Relaxed structures from a DFT study of the aqueous oxidation of the Si-Ge bond of SiH2(OH)-Ge(SiH3)3 (a cluster model of SiGe) by H2O2; 3 further explicit waters, multistep oxidation

They can include metastable forms and fragments. Learned potentials proposed many of the starting structures.

The reactants' complex (1 Ge, 20 H, 6 O and 4 Si atoms, singlet), relaxed in B3LYP-D4 in a continuum of water:
31
pbc="F F F"
O -1.515 1.382 0.445
Si -2.275 0.121 -0.324
Ge -0.728 -1.566 -1.018
Si 1.095 -0.532 -2.168
Si 0.075 -2.822 0.851
Si -1.832 -3.067 -2.52
O 1.957 3.191 1.243
O 1.092 3.542 2.342
O 0.016 1.01 2.587
O 0.153 3.226 -0.715
O 2.541 0.514 1.765
H -0.98 1.19 1.265
H -3.313 -0.479 0.559
H -2.939 0.719 -1.507
H 1.953 -1.555 -2.821
H 0.584 0.394 -3.213
H 1.935 0.25 -1.223
H 0.823 -1.955 1.795
H -1.069 -3.436 1.577
H 0.977 -3.91 0.391
H -0.9 -4.141 -2.953
H -3.004 -3.699 -1.86
H -2.306 -2.339 -3.726
H 1.335 3.224 0.455
H 0.65 2.68 2.556
H 0.885 0.593 2.356
H -0.305 0.569 3.388
H 0.483 2.888 -1.562
H -0.484 2.544 -0.39
H 2.616 0.012 0.94
H 2.48 1.456 1.485

The products' complex (1 Ge, 20 H, 6 O and 4 Si atoms, singlet), relaxed in B3LYP-D4 in a continuum of water:
31
pbc="F F F"
O 2.389 1.339 0.168
Si 0.953 1.957 -0.346
Ge -1.617 0.099 -0.857
Si -2.919 1.852 -1.859
Si -0.475 -1.305 -2.442
Si -2.825 -1.143 0.805
O 0.246 -0.292 2.533
O -0.295 0.99 0.104
O 2.976 -1.17 -0.422
O 1.174 -2.467 1.149
O 2.708 0.974 2.913
H 2.631 0.405 -0.112
H 0.936 2.096 -1.823
H 0.832 3.272 0.319
H -3.977 1.257 -2.715
H -3.547 2.675 -0.794
H -2.037 2.715 -2.686
H 0.689 -0.576 -3.005
H -1.416 -1.661 -3.535
H -0.003 -2.545 -1.776
H -3.171 -0.257 1.945
H -4.07 -1.649 0.174
H -2.016 -2.289 1.287
H 1.085 0.134 2.823
H -0.003 0.218 1.732
H 2.854 -1.413 -1.352
H 2.305 -1.699 0.085
H 0.417 -2.826 0.662
H 0.8 -1.721 1.686
H 2.692 1.822 3.381
H 2.684 1.209 1.957

An intermediate (1 Ge, 20 H, 6 O and 4 Si atoms, singlet), relaxed in B3LYP-D4 in a continuum of water:
31
pbc="F F F"
O -1.983 -0.02 2.093
Si -0.641 1.023 1.798
Ge 0.53 1.259 -0.317
Si 0.751 3.617 -0.677
Si -0.901 0.539 -2.094
Si 2.738 0.375 -0.56
O 0.41 -0.54 1.995
O 0.139 -1.252 3.247
O -2.449 -2.234 0.579
O 0.1 -2.484 0.451
O 1.054 -2.267 -1.97
H -2.82 0.46 2.18
H -1.556 2.213 1.465
H 0.012 1.614 3.003
H -0.58 4.279 -0.752
H 1.512 4.261 0.429
H 1.471 3.917 -1.945
H -2.039 1.492 -2.224
H -0.193 0.511 -3.403
H -1.482 -0.807 -1.854
H 3.681 1.213 0.233
H 3.197 0.415 -1.976
H 2.869 -1.021 -0.072
H 0.306 -1.631 1.038
H -0.84 -1.284 3.242
H -2.822 -1.95 -0.27
H -0.922 -2.49 0.398
H 0.472 -2.373 -0.485
H 0.459 -2.685 -2.613
H 1.894 -2.744 -2.057
H -2.366 -1.404 1.117

An intermediate (1 Ge, 20 H, 6 O and 4 Si atoms, singlet), relaxed in B3LYP-D4 in a continuum of water:
31
pbc="F F F"
O -2.345 0.854 1.072
Si -0.184 0.215 1.664
Ge 0.553 1.134 -0.424
Si -0.076 3.442 -0.496
Si -0.342 0.066 -2.363
Si 2.941 1.051 -0.567
O 1.414 -0.408 2.052
O 1.37 -1.062 3.357
O -3.204 -1.328 -0.245
O 1.465 -2.635 0.322
O -1.207 -3.207 -0.168
H -2.518 1.665 0.569
H -0.967 -1.03 1.757
H -0.418 1.184 2.754
H 0.298 4.046 -1.802
H -1.547 3.583 -0.319
H 0.598 4.204 0.588
H -1.817 0.223 -2.439
H 0.255 0.699 -3.569
H -0.011 -1.381 -2.383
H 3.565 1.71 0.61
H 3.398 1.762 -1.791
H 3.427 -0.351 -0.641
H 1.571 -1.874 0.933
H 1.892 -0.449 3.905
H -2.458 -1.98 -0.247
H -2.713 0.105 0.527
H 1.917 -2.361 -0.49
H -1.198 -3.751 -0.97
H -0.261 -2.965 -0.015
H -3.397 -1.161 -1.18
